Relaxed point defects in CaAl2O4 (Pnma)

Each is one defect in a periodic cell, named by the atoms that it adds and removes. Nearby atoms may have rearranged, and its site needn't be the most stable one. Unless it was free, the lattice is the bulk crystal's, which may come from another functional.

N in place of one O atom (Al32Ca16NO63, charge +1), loosely relaxed in r2SCAN:
112
Lattice="-8.9068 -5.7335 0 8.9068 -5.7335 0 0 -5.7335 10.3144" pbc="T T T"
O -3.432 -7.877 0.208
O 5.474 -7.892 0.208
O -3.432 -5.018 0.211
O 5.478 -5.017 0.196
O -0.692 -10.751 0.719
O -0.686 -7.888 0.728
O -0.681 -5.017 0.733
O -0.687 -2.147 0.728
Al 0.541 -9.323 1.101
Al -5.172 -7.895 1.054
Al 3.734 -7.873 1.054
Al -8.366 -6.445 1.101
Al 0.555 -6.45 1.129
Al -5.174 -5.018 1.066
Al 3.744 -5.017 1.057
Al 0.555 -3.585 1.129
O 1.81 -10.751 1.543
O 1.811 -7.868 1.538
O 1.811 -2.167 1.538
Ca -2.295 -9.319 1.591
Ca -2.277 -6.446 1.584
Ca 6.612 -6.449 1.591
O 1.816 -5.017 1.566
Ca -2.277 -3.589 1.584
O -4.674 -9.319 2.227
O 4.233 -6.449 2.227
O 4.216 -9.337 2.286
O -4.691 -6.431 2.286
O -0.226 -12.184 2.906
O -0.226 -9.318 2.906
O -0.243 -6.445 2.931
O -0.243 -3.59 2.931
Ca 2.105 -9.225 3.438
Ca -6.802 -6.544 3.438
Ca 2.163 -6.425 3.542
Ca 2.163 -3.609 3.543
O -2.64 -10.751 3.565
O -2.608 -7.924 3.577
O 6.299 -7.843 3.577
O -2.769 -5.017 3.61
Al -0.761 -10.751 4.019
Al -3.905 -9.348 4.015
Al 5.083 -9.17 3.981
Al -3.824 -6.598 3.98
Al 5.001 -6.42 4.016
Al -0.686 -7.89 4.097
Al 8.22 -7.877 4.097
Al -0.718 -5.017 4.106
O -5.132 -7.915 4.408
O 3.775 -7.854 4.408
O 3.777 -5.017 4.426
O 2.926 -10.751 4.794
N 1.382 -10.751 5.032
O -7.871 -7.925 4.96
O 1.036 -7.845 4.96
O 1.003 -5.018 4.958
O -0.908 -12.126 5.321
O -0.909 -9.376 5.321
O 7.866 -9.313 5.341
O -1.041 -6.455 5.341
O 5.036 -9.39 5.81
O -3.872 -6.38 5.809
O -3.739 -12.187 5.894
O -3.739 -9.315 5.894
Al -8.177 -9.323 6.221
Al 0.73 -6.446 6.22
Al 0.808 -12.204 6.255
Al -4.984 -10.751 6.318
Al 0.808 -9.298 6.256
Al -5.024 -7.892 6.312
Al 3.883 -7.877 6.312
Al 3.825 -10.751 6.416
Ca 6.712 -10.752 6.741
O -6.252 -9.331 6.742
O 2.656 -6.438 6.742
Ca -2.146 -13.609 6.755
Ca -2.112 -10.751 6.757
Ca -2.146 -7.893 6.755
O 2.653 -12.246 6.896
O 2.653 -9.256 6.895
O 0.222 -13.628 7.372
O 0.239 -10.751 7.389
O 0.222 -7.874 7.372
O 0.221 -5.018 7.364
O -4.211 -10.751 8.096
O 4.695 -10.751 8.096
O -4.189 -7.883 8.079
O 4.718 -7.886 8.079
O -1.817 -15.049 8.719
Ca 2.302 -13.631 8.738
O -1.811 -12.183 8.732
Ca -6.604 -10.752 8.71
O -1.811 -9.318 8.732
Ca 2.301 -7.87 8.738
O -1.818 -6.452 8.719
Ca 2.277 -10.751 8.771
Al 8.347 -10.751 9.141
Al -0.551 -13.616 9.155
Al -3.713 -12.184 9.25
Al -0.547 -10.751 9.157
Al -3.714 -9.319 9.25
Al -0.551 -7.885 9.155
Al 5.19 -12.187 9.251
Al 5.19 -9.316 9.251
O 0.679 -15.057 9.553
O 0.68 -12.191 9.57
O 0.68 -9.311 9.57
O 0.679 -6.446 9.553
O -5.451 -12.182 10.139
O 3.456 -12.186 10.12
O -5.451 -9.32 10.14
O 3.457 -9.316 10.12

N in place of one O atom (Al32Ca16NO63, atomic moments summing to 0.7 μB), loosely relaxed in r2SCAN:
112
Lattice="-8.9068 -5.7335 0 8.9068 -5.7335 0 0 -5.7335 10.3144" pbc="T T T"
O -3.439 -7.883 0.19
O 5.468 -7.885 0.191
O -3.424 -5.017 0.197
O 5.458 -5.016 0.19
O -0.733 -10.751 0.717
O -0.693 -7.875 0.733
O -0.682 -5.016 0.737
O -0.695 -2.158 0.733
Al 0.519 -9.295 1.135
Al -5.182 -7.887 1.056
Al 3.724 -7.879 1.056
Al -8.39 -6.471 1.134
Al 0.557 -6.444 1.139
Al -5.124 -5.017 1.084
Al 3.723 -5.017 1.051
Al 0.557 -3.586 1.138
N 1.805 -10.751 1.525
Ca -2.31 -9.316 1.605
O 1.811 -7.853 1.577
Ca -2.289 -6.455 1.611
Ca 6.597 -6.451 1.605
O 1.812 -5.016 1.572
Ca -2.29 -3.579 1.611
O 1.813 -2.179 1.578
O -4.684 -9.319 2.218
O 4.251 -9.303 2.229
O -4.656 -6.464 2.229
O 4.224 -6.448 2.219
O -0.234 -12.18 2.93
O -0.234 -9.32 2.93
O -0.233 -6.449 2.932
O -0.234 -3.585 2.931
Ca 2.166 -9.293 3.543
Ca -6.74 -6.473 3.543
Ca 2.156 -6.443 3.543
Ca 2.155 -3.59 3.542
O -2.643 -10.75 3.578
O -2.637 -7.887 3.584
O 6.269 -7.879 3.583
O -2.638 -5.017 3.58
Al -3.903 -9.319 4.011
Al 5.011 -9.313 4.014
Al -3.896 -6.454 4.014
Al 5.004 -6.447 4.013
Al -0.728 -10.75 4.095
Al -0.727 -7.882 4.096
Al 8.179 -7.885 4.096
Al -0.728 -5.017 4.096
O 3.768 -10.75 4.405
O -5.139 -7.888 4.414
O 3.769 -7.879 4.414
O 3.768 -5.016 4.414
O 1.021 -10.75 4.943
O -7.892 -7.885 4.952
O 1.015 -7.882 4.952
O 1.013 -5.017 4.956
O -1.012 -12.183 5.352
O -1.012 -9.318 5.352
O 7.892 -9.316 5.354
O -1.015 -6.451 5.354
O -3.769 -12.182 5.898
O -3.768 -9.319 5.897
O 5.137 -9.316 5.895
O -3.77 -6.451 5.895
Al 0.729 -12.184 6.207
Al -8.183 -9.319 6.215
Al 0.729 -9.317 6.208
Al 0.725 -6.449 6.215
Al -5.006 -10.75 6.301
Al 3.901 -10.75 6.293
Al -5.006 -7.886 6.299
Al 3.901 -7.881 6.298
O 2.641 -12.184 6.728
O -6.268 -9.319 6.732
O 2.641 -9.316 6.727
O 2.64 -6.449 6.733
Ca -2.158 -13.616 6.761
Ca 6.748 -10.751 6.762
Ca -2.156 -10.75 6.764
Ca -2.158 -7.886 6.762
O 0.231 -13.615 7.374
O 0.235 -10.751 7.371
O 0.232 -7.884 7.374
O 0.228 -5.017 7.377
O -4.224 -10.751 8.094
O 4.679 -10.751 8.083
O -4.228 -7.886 8.087
O 4.679 -7.882 8.087
O -1.819 -15.046 8.722
Ca 2.296 -13.62 8.701
O -1.812 -12.183 8.73
Ca -6.609 -10.749 8.705
Ca 2.297 -10.749 8.695
O -1.813 -9.318 8.73
Ca 2.296 -7.882 8.701
O -1.819 -6.454 8.723
Al -0.553 -13.615 9.161
Al 5.175 -12.184 9.248
Al -0.549 -10.749 9.164
Al 8.342 -10.75 9.164
Al 5.175 -9.318 9.247
Al -0.554 -7.886 9.161
Al -3.724 -12.185 9.252
Al -3.725 -9.316 9.251
O 0.677 -15.052 9.567
O 0.683 -12.183 9.565
O 0.684 -9.318 9.565
O 0.676 -6.45 9.565
O -5.471 -12.181 10.123
O 3.435 -12.184 10.108
O -5.471 -9.32 10.125
O 3.436 -9.317 10.108

N in place of one O atom (Al32Ca16NO63, charge +3, atomic moments summing to 1.5 μB), loosely relaxed in r2SCAN:
112
Lattice="-8.9068 -5.7335 0 8.9068 -5.7335 0 0 -5.7335 10.3144" pbc="T T T"
O -3.426 -7.873 0.194
O 5.48 -7.895 0.194
O -3.422 -5.017 0.196
O 5.478 -5.018 0.199
O -0.697 -10.751 0.728
O -0.684 -7.894 0.74
O -0.678 -5.017 0.743
O -0.685 -2.141 0.74
Al -5.155 -7.906 1.029
Al 3.751 -7.863 1.03
Al -5.15 -5.018 1.05
Al 0.53 -9.334 1.082
Al -8.378 -6.434 1.082
Al 0.559 -6.449 1.122
Al 3.745 -5.017 1.055
Al 0.559 -3.586 1.122
O 1.814 -7.863 1.51
O 1.814 -2.172 1.51
O 1.824 -10.751 1.558
Ca -2.304 -9.311 1.575
Ca 6.603 -6.457 1.575
Ca -2.271 -6.445 1.571
O 1.819 -5.017 1.558
Ca -2.271 -3.589 1.571
O -4.678 -9.312 2.225
O 4.228 -6.456 2.225
O 4.234 -9.344 2.293
O -4.673 -6.425 2.292
O -0.198 -12.15 2.937
O -0.197 -9.352 2.937
O -0.222 -6.455 2.933
O -0.222 -3.58 2.933
Ca 2.145 -9.143 3.322
Ca -6.762 -6.626 3.322
Ca 2.155 -6.41 3.546
Ca 2.155 -3.625 3.546
O -2.664 -10.751 3.559
O -2.589 -7.938 3.587
O 6.318 -7.83 3.586
O -2.731 -5.017 3.609
Al -0.885 -10.75 4.005
Al -3.924 -9.346 4.003
Al 5.132 -9.165 3.971
Al -3.774 -6.603 3.971
Al 4.983 -6.422 4.003
Al -0.675 -7.893 4.093
Al 8.232 -7.874 4.093
Al -0.711 -5.017 4.096
O -5.132 -7.896 4.396
O 3.775 -7.872 4.396
O 3.765 -5.017 4.421
O 2.876 -10.751 4.765
O -7.857 -7.876 4.977
O 1.05 -7.892 4.977
O 1.007 -5.017 4.959
N 1.615 -10.752 5.052
O -0.884 -12.103 5.332
O -0.884 -9.399 5.333
O 7.878 -9.298 5.339
O -1.03 -6.47 5.339
O 5.01 -9.412 5.796
O -3.897 -6.356 5.796
O -3.746 -12.192 5.879
O -3.746 -9.31 5.879
Al -8.176 -9.344 6.226
Al 0.731 -6.424 6.227
Al 0.73 -12.302 6.349
Al -4.996 -10.751 6.313
Al 0.729 -9.2 6.349
Al -5.038 -7.903 6.299
Al 3.869 -7.865 6.3
Al 3.89 -10.751 6.5
Ca 6.745 -10.751 6.736
O -6.265 -9.324 6.731
O 2.642 -6.445 6.731
Ca -2.173 -13.62 6.76
Ca -2.141 -10.751 6.771
Ca -2.173 -7.881 6.76
O 2.615 -12.215 6.854
O 2.616 -9.287 6.855
O 0.284 -10.751 7.322
O 0.198 -13.666 7.393
O 0.198 -7.836 7.394
O 0.215 -5.017 7.365
O -4.22 -10.751 8.082
O 4.71 -10.751 8.11
O -4.206 -7.873 8.063
O 4.701 -7.896 8.063
O -1.825 -15.052 8.721
Ca 2.303 -13.633 8.75
O -1.809 -12.181 8.715
Ca -6.605 -10.752 8.71
O -1.81 -9.321 8.714
Ca 2.303 -7.868 8.749
O -1.825 -6.45 8.721
Ca 2.269 -10.751 8.792
Al 8.344 -10.751 9.142
Al -0.567 -13.629 9.17
Al -3.719 -12.181 9.239
Al -0.571 -10.751 9.18
Al -3.719 -9.321 9.239
Al -0.567 -7.872 9.17
Al 5.195 -12.189 9.256
Al 5.194 -9.313 9.256
O 0.678 -15.061 9.551
O 0.662 -12.187 9.55
O 0.662 -9.315 9.551
O 0.677 -6.441 9.551
O -5.447 -12.183 10.139
O 3.458 -12.185 10.113
O -5.447 -9.32 10.139
O 3.458 -9.318 10.113

N in place of one O atom (Al32Ca16NO63, charge +2, atomic moments summing to 0.7 μB), loosely relaxed in r2SCAN:
112
Lattice="-8.9068 -5.7335 0 8.9068 -5.7335 0 0 -5.7335 10.3144" pbc="T T T"
O -3.43 -7.875 0.206
O 5.478 -7.895 0.206
O -3.425 -5.018 0.207
O 5.476 -5.018 0.207
O -0.698 -10.751 0.722
O -0.686 -7.89 0.735
O -0.679 -5.019 0.739
O -0.687 -2.146 0.735
Al -5.163 -7.897 1.049
Al 3.743 -7.874 1.049
Al 0.529 -9.329 1.09
Al 0.556 -6.45 1.129
Al -8.379 -6.44 1.091
Al -5.161 -5.018 1.055
Al 3.742 -5.019 1.064
Al 0.555 -3.586 1.13
O 1.81 -10.752 1.546
O 1.809 -7.872 1.531
O 1.808 -2.165 1.529
Ca -2.302 -9.314 1.583
Ca 6.604 -6.456 1.584
Ca -2.275 -6.449 1.584
O 1.817 -5.019 1.566
Ca -2.274 -3.588 1.586
O -4.678 -9.314 2.232
O 4.227 -6.456 2.233
O 4.222 -9.338 2.285
O -4.683 -6.432 2.285
O -0.221 -12.159 2.923
O -0.22 -9.345 2.924
O -0.233 -6.453 2.935
O -0.233 -3.583 2.936
Ca 2.109 -9.206 3.372
Ca -6.796 -6.566 3.37
Ca 2.155 -6.426 3.548
Ca 2.155 -3.61 3.548
O -2.661 -10.752 3.562
O -2.598 -7.938 3.589
O 6.308 -7.833 3.588
O -2.759 -5.018 3.621
Al -0.864 -10.752 4.009
Al -3.921 -9.343 4.013
Al 5.102 -9.169 3.985
Al -3.803 -6.6 3.985
Al 4.985 -6.428 4.014
Al -0.677 -7.896 4.099
Al 8.231 -7.873 4.1
Al -0.713 -5.018 4.104
O -5.138 -7.894 4.41
O 3.767 -7.877 4.409
O 3.766 -5.019 4.427
N 2.93 -10.752 4.843
O 1.509 -10.76 5.021
O -7.857 -7.889 4.971
O 1.049 -7.883 4.972
O 1.007 -5.018 4.959
O -0.879 -12.102 5.327
O -0.879 -9.4 5.328
O 7.88 -9.304 5.342
O -1.026 -6.465 5.342
O 5.037 -9.392 5.821
O -3.867 -6.381 5.822
O -3.743 -12.189 5.888
O -3.743 -9.314 5.887
Al -8.174 -9.332 6.226
Al 0.733 -6.436 6.225
Al 0.785 -12.251 6.306
Al -4.992 -10.752 6.318
Al 0.781 -9.248 6.311
Al -5.03 -7.897 6.317
Al 3.878 -7.873 6.317
Al 3.871 -10.754 6.491
Ca 6.74 -10.753 6.743
O -6.258 -9.33 6.738
O 2.649 -6.441 6.739
Ca -2.156 -13.615 6.755
Ca -2.125 -10.752 6.769
Ca -2.156 -7.888 6.758
O 2.631 -12.247 6.893
O 2.629 -9.258 6.89
O 0.278 -10.75 7.348
O 0.212 -13.641 7.382
O 0.211 -7.859 7.383
O 0.221 -5.018 7.368
O -4.212 -10.752 8.091
O 4.707 -10.752 8.119
O -4.193 -7.882 8.08
O 4.713 -7.889 8.079
O -1.821 -15.05 8.721
O -1.806 -12.181 8.72
Ca -6.603 -10.75 8.711
O -1.806 -9.322 8.72
O -1.82 -6.453 8.723
Ca 2.304 -13.638 8.752
Ca 2.278 -10.753 8.79
Ca 2.304 -7.867 8.752
Al 8.343 -10.751 9.142
Al -0.56 -13.622 9.161
Al -3.713 -12.182 9.248
Al -0.555 -10.752 9.166
Al -3.714 -9.322 9.248
Al -0.56 -7.881 9.162
Al 5.196 -12.191 9.262
Al 5.195 -9.313 9.261
O 0.675 -15.059 9.552
O 0.672 -12.188 9.563
O 0.672 -9.315 9.563
O 0.675 -6.444 9.553
O -5.446 -12.183 10.139
O 3.46 -12.189 10.124
O -5.447 -9.322 10.14
O 3.46 -9.315 10.125

N in place of one O atom (Al64Ca32NO127, charge -1), relaxed in r2SCAN:
224
Lattice="-8.9068 0 10.3144 -8.9068 0 -10.3144 -8.9068 -11.4669 0" pbc="T T T"
N -15.989 -10.75 -8.716
O -15.989 -7.835 -8.739
Ca -11.195 -3.579 -8.703
O -13.58 -6.439 -8.092
O -13.589 -3.579 -8.092
O -18.089 -9.303 -7.367
O -9.182 -0.731 -7.367
Ca -15.663 -9.329 -6.804
Ca -15.655 -6.457 -6.769
Ca -6.756 -0.704 -6.804
O -11.547 -5.015 -6.733
O -11.558 -2.155 -6.728
Al -12.812 -9.314 -6.309
Al -12.808 -6.45 -6.302
Al -12.81 -3.582 -6.3
Al -12.812 -0.715 -6.298
Al -18.54 -10.75 -6.221
Al -18.545 -7.887 -6.215
Al -9.631 -5.015 -6.216
Al -9.637 -2.147 -6.215
O -14.036 -10.75 -5.903
O -14.041 -7.877 -5.899
O -14.045 -5.016 -5.899
O -14.05 -2.151 -5.896
O -16.804 -10.75 -5.352
O -16.802 -7.883 -5.354
O -16.796 -5.018 -5.356
O -7.895 -2.151 -5.354
O -9.921 -6.447 -4.958
O -9.925 -3.585 -4.955
O -18.836 -9.316 -4.945
O -9.929 -0.717 -4.945
O -12.673 -9.314 -4.417
O -12.671 -6.447 -4.414
O -12.675 -3.585 -4.416
O -12.679 -0.717 -4.413
Al -17.088 -9.319 -4.105
Al -17.088 -6.454 -4.101
Al -8.181 -3.579 -4.1
Al -8.182 -0.715 -4.105
Al -13.911 -10.75 -4.024
Al -13.909 -7.884 -4.019
Al -13.908 -5.017 -4.015
Al -13.909 -2.149 -4.01
O -15.17 -9.316 -3.581
O -15.17 -6.45 -3.58
O -15.171 -3.586 -3.579
O -6.263 -3.584 -3.58
O -15.175 -0.718 -3.573
O -6.264 -0.717 -3.581
Ca -19.975 -10.75 -3.544
Ca -19.972 -7.884 -3.543
Ca -11.061 -7.883 -3.547
Ca -11.062 -5.017 -3.545
Ca -11.065 -2.15 -3.543
O -17.579 -10.75 -2.929
O -17.58 -7.884 -2.931
O -8.678 -7.877 -2.939
O -17.58 -5.02 -2.935
O -8.674 -5.014 -2.935
O -8.673 -2.15 -2.931
O -22.037 -10.75 -2.223
O -13.134 -10.75 -2.228
O -13.131 -7.883 -2.225
O -13.126 -5.02 -2.224
O -13.122 -2.157 -2.228
O -4.224 -2.151 -2.225
Ca -15.516 -10.75 -1.615
O -19.622 -9.316 -1.576
O -10.73 -9.314 -1.589
Ca -15.515 -7.885 -1.614
O -10.717 -6.45 -1.579
O -19.619 -6.446 -1.579
Ca -15.514 -5.019 -1.611
Ca -6.607 -5.015 -1.611
O -10.713 -3.587 -1.58
Ca -15.517 -2.152 -1.608
Ca -6.609 -2.149 -1.614
O -10.715 -0.717 -1.576
Ca -24.429 -10.75 -1.55
Al -18.362 -10.75 -1.144
Al -9.465 -10.75 -1.144
Al -21.546 -9.317 -1.051
Al -12.634 -9.319 -1.062
Al -18.361 -7.884 -1.143
Al -9.455 -7.887 -1.137
Al -12.631 -6.453 -1.058
Al -21.538 -6.448 -1.057
Al -18.359 -5.015 -1.143
Al -9.452 -5.019 -1.143
Al -12.63 -3.586 -1.058
Al -3.725 -3.58 -1.059
Al -18.362 -2.146 -1.137
Al -9.455 -2.15 -1.143
Al -12.64 -0.717 -1.051
Al -3.727 -0.715 -1.062
O -8.238 -9.306 -0.763
O -17.145 -0.728 -0.763
O -17.125 -9.317 -0.741
O -17.124 -6.451 -0.742
O -8.218 -6.444 -0.746
O -17.126 -3.59 -0.746
O -8.217 -3.582 -0.742
O -8.218 -0.717 -0.741
O -23.26 -9.283 -0.215
O -14.378 -9.316 -0.201
O -14.374 -6.454 -0.2
O -5.461 -6.438 -0.202
O -14.368 -3.595 -0.202
O -5.467 -3.58 -0.2
O -14.353 -0.75 -0.215
O -5.471 -0.718 -0.201
O -21.257 -10.75 0.199
O -12.353 -10.75 0.197
O -21.236 -7.868 0.195
O -12.343 -7.886 0.198
O -21.245 -5.009 0.199
O -12.338 -5.025 0.199
O -12.329 -2.165 0.195
O -3.436 -2.148 0.198
O -18.496 -10.75 0.741
O -9.636 -10.75 0.715
O -18.494 -7.883 0.743
O -9.583 -7.881 0.742
O -18.495 -5.018 0.742
O -9.588 -5.016 0.742
O -18.491 -2.153 0.742
O -9.588 -2.151 0.742
Al -23.054 -10.75 1.095
Al -14.084 -10.75 1.058
Al -8.315 -9.364 1.146
Al -17.264 -9.317 1.144
Al -22.988 -7.88 1.06
Al -14.083 -7.886 1.059
Al -8.35 -6.459 1.144
Al -17.26 -6.449 1.144
Al -14.083 -5.02 1.059
Al -5.176 -5.014 1.059
Al -17.257 -3.575 1.144
Al -8.353 -3.585 1.144
Al -14.081 -2.154 1.06
Al -5.177 -2.148 1.058
Al -17.222 -0.669 1.147
Al -8.357 -0.717 1.144
O -16 -10.75 1.578
Ca -20.116 -9.318 1.606
Ca -11.189 -9.317 1.609
O -15.999 -7.886 1.579
Ca -11.195 -6.455 1.612
Ca -20.106 -6.448 1.612
O -15.998 -5.029 1.578
O -7.092 -5.004 1.578
Ca -11.199 -3.586 1.613
O -15.989 -2.199 1.576
O -7.093 -2.148 1.579
Ca -11.209 -0.716 1.606
Ca -2.283 -0.717 1.609
O -22.454 -9.289 2.225
O -13.594 -9.317 2.224
O -13.589 -6.454 2.223
O -13.58 -3.595 2.222
O -13.547 -0.745 2.225
O -4.687 -0.716 2.224
O -18.041 -9.317 2.934
O -18.041 -6.45 2.935
O -9.141 -6.445 2.939
O -18.048 -3.588 2.938
O -9.135 -3.583 2.935
O -9.134 -0.717 2.934
Ca -15.657 -9.317 3.548
Ca -15.656 -6.448 3.546
Ca -15.655 -3.576 3.545
Ca -6.749 -3.585 3.546
Ca -6.751 -0.717 3.548
O -20.445 -10.75 3.582
O -11.561 -10.75 3.588
O -20.444 -7.876 3.585
O -11.558 -7.879 3.587
O -11.547 -5.018 3.581
O -11.538 -2.157 3.586
Al -12.812 -9.319 4.016
Al -12.81 -6.451 4.014
Al -12.808 -3.584 4.012
Al -12.812 -0.72 4.006
Al -18.54 -10.75 4.098
Al -18.539 -7.883 4.099
Al -9.631 -5.019 4.099
Al -9.632 -2.151 4.099
O -14.052 -10.75 4.421
O -14.049 -7.883 4.418
O -14.045 -5.018 4.415
O -14.041 -2.157 4.416
O -16.797 -10.75 4.959
O -16.797 -7.882 4.957
O -16.796 -5.016 4.959
O -7.89 -2.151 4.958
O -18.827 -9.316 5.356
O -9.925 -6.449 5.36
O -9.921 -3.586 5.357
O -9.92 -0.718 5.357
O -12.679 -9.317 5.901
O -12.675 -6.449 5.899
O -12.672 -3.587 5.9
O -12.673 -0.72 5.897
Al -17.087 -9.318 6.222
Al -17.088 -6.449 6.216
Al -8.181 -3.585 6.216
Al -8.18 -0.716 6.222
Al -13.919 -10.75 6.313
Al -13.909 -7.885 6.304
Al -13.908 -5.017 6.3
Al -13.909 -2.149 6.295
O -15.175 -9.316 6.741
O -15.17 -6.448 6.735
Ca -19.972 -10.75 6.764
Ca -11.062 -5.017 6.769
Ca -11.062 -2.151 6.768
O -17.588 -10.75 7.377
O -8.678 -2.156 7.375
O -13.122 -7.876 8.087
O -13.126 -5.014 8.091
Ca -15.517 -7.881 8.706
O -10.717 -3.583 8.736
O -10.73 -0.719 8.726
